Crystal record: V8AlGa3 (Immm)

V8AlGa3 was derived from V2Ga (I4/mmm; itself a constructed crystal) by replacing 25% of the Ga by Al in an ordered pattern.

r2SCAN: meta-GGA DFT (VASP), gave the structure
PBEsol: plane-wave DFT (VASP), relaxed for itself
PET-MAD-S 1.6: machine-learned potential, relaxed for itself

Computing times, on virtual CPUs of a shared AMD EPYC server
Method | k-points | One run
r2SCAN (VASP) | 8×8×8 | not given
r2SCAN (GPAW) | 8×8×8 | 21 min on 8 CPUs
PBEsol (VASP) | 8×8×8 | not given
PET-MAD-S 1.6 | n/a | under 1 s on 1 CPU
One run is the wall time to compute the 12-atom cell from scratch, at fixed geometry with those k-points, plus any analysis of its bands, orbitals and charges, which differs between methods.

The density of states is a broadened average over interpolated bands, and can be 20% or more from the value at the Fermi level itself. The k-mesh alone can make changes of about 3% in the density of states, so its trend here is hardly resolved.

data_V8AlGa3
_symmetry_space_group_name_H-M 'Immm'
_symmetry_Int_Tables_number 71
_cell_length_a 4.415
_cell_length_b 8.496
_cell_length_c 8.828
_cell_angle_alpha 90
_cell_angle_beta 90
_cell_angle_gamma 90
loop_
_atom_site_label
_atom_site_fract_x
_atom_site_fract_y
_atom_site_fract_z
V1 0 0.1795 0.2515
V2 0 0.3229 0
V3 0.5 0.1828 0
Al1 0 0 0
Ga1 0.5 0 0.2448
Ga2 0 0 0.5

Formation energy (eV/atom): r2SCAN gives −0.241, PBEsol gives −0.218, PET-MAD-S 1.6 gives −0.222
Volume per atom (Å³): r2SCAN gives 13.80, PBEsol gives 13.56, PET-MAD-S 1.6 gives 13.82
Bulk modulus (GPa): PET-MAD-S 1.6 gives 152
Density of states within 0.4 eV of E_F (states/eV per atom): r2SCAN gives 0.86, PBEsol gives 0.94

It has no band gap in r2SCAN, and the states at the Fermi level are mainly V d.

At 0 K, PET-MAD-S 1.6 finds no imaginary vibration in a supercell of 24 atoms.